Relaxed structures: I-4 Ti3Ge(110) on C2/c Ta6S(100)

2 cells of Ti3Ge(110) on 1 of Ta6S(100), with [001] along [010]; the film is strained by +2.7% and +2.5% in the plane and −1.3% along its normal. The learned potential PET-MAD placed the film on the substrate, for up to three pairs of terminations. DFT then relaxed up to 6 Å on each side of the interface, with the rest of the substrate held and the rest of the film rigid, and the same atoms of each slab alone.

The interface (16 Ge, 8 S, 48 Ta and 48 Ti atoms), relaxed in r2SCAN+rVV10:
120
Lattice="5.2564 0 0 0 14.7908 0 0 0 38.4" pbc="T T F"
Ta 4.526 1.657 6.768
Ta 0.736 9.05 6.769
Ta 1.833 0.396 6.931
Ta 3.429 7.788 6.931
S 3.033 5.347 7.046
S 2.228 12.743 7.049
Ta 1.788 3.217 7.444
Ta 3.472 10.611 7.446
Ta 0.867 6.418 7.97
Ta 4.397 13.814 7.97
Ta 4.508 3.817 8.595
Ta 0.75 11.213 8.595
Ta 0.51 1.297 9.247
Ta 3.142 1.381 9.2
Ta 4.747 8.695 9.245
Ta 2.116 8.775 9.201
Ta 3.387 6.262 9.549
Ta 1.871 13.66 9.548
Ta 1.804 3.774 10.26
Ta 3.45 11.169 10.262
S 4.773 4.695 10.874
Ta 0.909 6.734 10.913
S 0.485 12.09 10.872
Ta 4.347 14.127 10.914
Ta 4.395 2.384 11.493
Ta 0.86 9.779 11.494
Ta 1.853 0.997 11.793
Ta 3.404 8.392 11.793
Ta 3.404 5.668 12.695
Ta 1.853 13.063 12.695
Ta 0.867 4.302 13.023
Ta 4.389 11.694 13.027
S 0.462 1.972 13.623
Ta 0.954 7.33 13.563
S 4.784 9.367 13.632
Ta 4.301 14.723 13.56
Ta 3.462 2.942 14.27
Ta 1.787 10.326 14.286
Ta 1.838 0.401 14.885
Ta 3.412 7.793 14.898
Ta 4.79 5.385 15.326
Ta 0.45 12.778 15.326
Ta 2.181 5.308 15.36
Ta 3.053 12.71 15.36
Ta 0.791 2.932 15.889
Ta 4.442 10.316 15.909
Ta 4.404 0.378 16.447
Ta 0.852 7.775 16.441
S 2.314 1.446 17.11
S 2.947 8.827 17.175
Ta 3.639 3.533 17.415
Ta 1.582 10.917 17.382
Ta 3.593 6.508 17.698
Ta 1.624 13.953 17.709
Ta 4.218 12.5 17.832
Ta 0.9 5.092 17.852
Ti 1.075 2.367 18.951
Ti 4.271 9.751 19.045
Ti 1.307 7.504 19.33
Ti 4.287 0.039 19.46
Ti 0.534 12.346 19.838
Ti 2.535 4.919 19.862
Ge 3.836 2.589 20.023
Ge 1.521 10.002 19.998
Ge 3.99 7.293 20.218
Ge 1.565 14.745 20.255
Ti 5.196 4.906 20.606
Ti 3.209 12.283 20.561
Ti 0.375 1.908 21.764
Ti 3.036 9.22 21.835
Ti 0.408 7.902 22.116
Ti 0.003 10.877 22.098
Ti 3.075 0.578 22.21
Ti 2.69 3.522 22.187
Ti 2.843 6.269 22.34
Ti 0.114 13.698 22.267
Ti 0.526 4.728 23.402
Ti 3.127 12.09 23.431
Ge 4.23 2.456 23.89
Ge 1.568 9.839 23.869
Ti 1.605 2.068 24.352
Ge 4.454 6.769 24.365
Ti 4.233 9.463 24.352
Ge 1.826 14.164 24.365
Ti 1.8 7.361 24.741
Ti 4.428 14.757 24.741
Ti 2.978 4.675 24.866
Ti 0.349 12.07 24.866
Ti 0.35 5.151 26.316
Ti 2.978 12.547 26.316
Ti 4.428 2.463 26.439
Ti 1.799 9.859 26.439
Ti 1.609 0.356 26.823
Ge 1.823 3.054 26.808
Ti 4.237 7.751 26.823
Ge 4.451 10.449 26.808
Ge 1.576 7.329 27.339
Ge 4.204 14.724 27.339
Ti 3.212 5.098 27.751
Ti 0.583 12.494 27.751
Ti 3.054 1.951 28.9
Ti 0.426 9.346 28.9
Ti 0.161 3.506 29.002
Ti 2.789 10.901 29.002
Ti 0.129 6.314 29.304
Ti 2.757 13.709 29.304
Ti 0.414 0.5 29.391
Ti 3.042 7.895 29.391
Ti 3.28 4.778 30.493
Ti 0.652 12.174 30.493
Ge 1.66 2.454 31.063
Ge 4.288 9.849 31.063
Ti 4.316 2.098 31.31
Ti 1.688 9.494 31.31
Ge 1.764 6.879 31.601
Ge 4.392 14.274 31.601
Ti 0.491 4.672 31.68
Ti 4.362 7.304 31.699
Ti 3.119 12.068 31.68
Ti 1.734 14.699 31.699

The slab of C2/c Ta6S(100) alone (8 S and 48 Ta atoms), relaxed in r2SCAN+rVV10:
56
Lattice="5.2564 0 0 0 14.7908 0 0 0 24" pbc="T T F"
Ta 4.526 1.657 6.521
Ta 0.736 9.05 6.521
Ta 1.833 0.396 6.684
Ta 3.429 7.788 6.684
S 3.033 5.347 6.799
S 2.228 12.743 6.802
Ta 1.788 3.217 7.197
Ta 3.472 10.611 7.199
Ta 0.867 6.418 7.723
Ta 4.397 13.814 7.723
Ta 4.508 3.817 8.348
Ta 0.75 11.213 8.348
Ta 0.51 1.297 9
Ta 3.142 1.381 8.953
Ta 4.747 8.695 8.998
Ta 2.116 8.775 8.954
Ta 3.387 6.262 9.302
Ta 1.871 13.66 9.301
Ta 1.804 3.774 10.013
Ta 3.45 11.169 10.015
S 4.773 4.695 10.627
S 0.485 12.09 10.625
Ta 0.909 6.734 10.666
Ta 4.347 14.127 10.667
Ta 4.395 2.384 11.246
Ta 0.86 9.779 11.247
Ta 1.853 0.997 11.546
Ta 3.404 8.392 11.546
Ta 3.404 5.668 12.448
Ta 1.853 13.063 12.448
Ta 0.858 4.293 12.766
Ta 4.399 11.689 12.766
S 0.503 1.968 13.384
Ta 0.918 7.341 13.353
S 4.753 9.363 13.385
Ta 4.338 14.737 13.353
Ta 3.47 2.914 14.024
Ta 1.786 10.31 14.024
Ta 1.889 0.4 14.753
Ta 3.367 7.796 14.753
Ta 4.747 5.367 15.021
Ta 0.509 12.763 15.021
Ta 2.119 5.303 15.076
Ta 3.137 12.698 15.076
Ta 0.742 2.857 15.671
Ta 4.514 10.252 15.671
Ta 4.406 0.232 16.318
Ta 0.85 7.627 16.318
Ta 3.475 3.463 16.818
Ta 1.781 10.858 16.819
S 2.26 1.302 17.232
S 2.996 8.697 17.233
Ta 3.448 6.301 17.377
Ta 1.808 13.696 17.377
Ta 0.74 4.976 17.531
Ta 4.516 12.371 17.531

The strained slab of I-4 Ti3Ge(110) alone (16 Ge and 48 Ti atoms), relaxed in r2SCAN+rVV10:
64
Lattice="5.2564 0 0 0 14.7908 0 0 0 25.6" pbc="T T F"
Ti 1.787 2.494 6.782
Ti 3.089 5.099 6.775
Ti 4.415 9.889 6.782
Ti 0.461 12.495 6.775
Ge 4.403 2.934 6.854
Ge 1.775 10.329 6.854
Ti 4.353 0.289 7.081
Ti 1.725 7.684 7.081
Ge 4.302 7.328 7.268
Ge 1.674 14.723 7.268
Ti 0.621 5.049 7.955
Ti 3.249 12.445 7.955
Ti 0.401 1.885 9.014
Ti 3.029 9.281 9.014
Ti 2.733 3.514 9.13
Ti 0.105 10.909 9.13
Ti 2.797 6.28 9.363
Ti 0.169 13.675 9.363
Ti 3.038 0.479 9.463
Ti 0.41 7.875 9.463
Ti 0.539 4.689 10.642
Ti 3.167 12.084 10.642
Ge 4.17 2.456 11.063
Ge 1.542 9.851 11.063
Ti 1.579 2.042 11.563
Ge 4.429 6.743 11.576
Ti 4.207 9.438 11.563
Ge 1.8 14.139 11.576
Ti 1.774 7.336 11.952
Ti 4.402 14.731 11.952
Ti 2.952 4.649 12.077
Ti 0.324 12.044 12.077
Ti 0.325 5.126 13.528
Ti 2.953 12.521 13.528
Ti 4.402 2.438 13.65
Ti 1.774 9.833 13.65
Ti 1.583 0.33 14.035
Ge 1.797 3.028 14.02
Ti 4.211 7.726 14.035
Ge 4.425 10.424 14.02
Ge 1.551 7.303 14.55
Ge 4.179 14.699 14.55
Ti 3.186 5.073 14.963
Ti 0.558 12.468 14.963
Ti 3.029 1.925 16.112
Ti 0.4 9.321 16.112
Ti 0.135 3.481 16.213
Ti 2.763 10.876 16.213
Ti 0.104 6.288 16.515
Ti 2.732 13.684 16.515
Ti 0.389 0.474 16.602
Ti 3.017 7.87 16.602
Ti 3.254 4.753 17.704
Ti 0.626 12.148 17.704
Ge 1.635 2.428 18.274
Ge 4.263 9.824 18.274
Ti 4.29 2.073 18.521
Ti 1.662 9.468 18.521
Ge 1.738 6.853 18.812
Ge 4.366 14.249 18.812
Ti 0.466 4.647 18.891
Ti 4.337 7.279 18.91
Ti 3.094 12.042 18.891
Ti 1.709 14.674 18.91
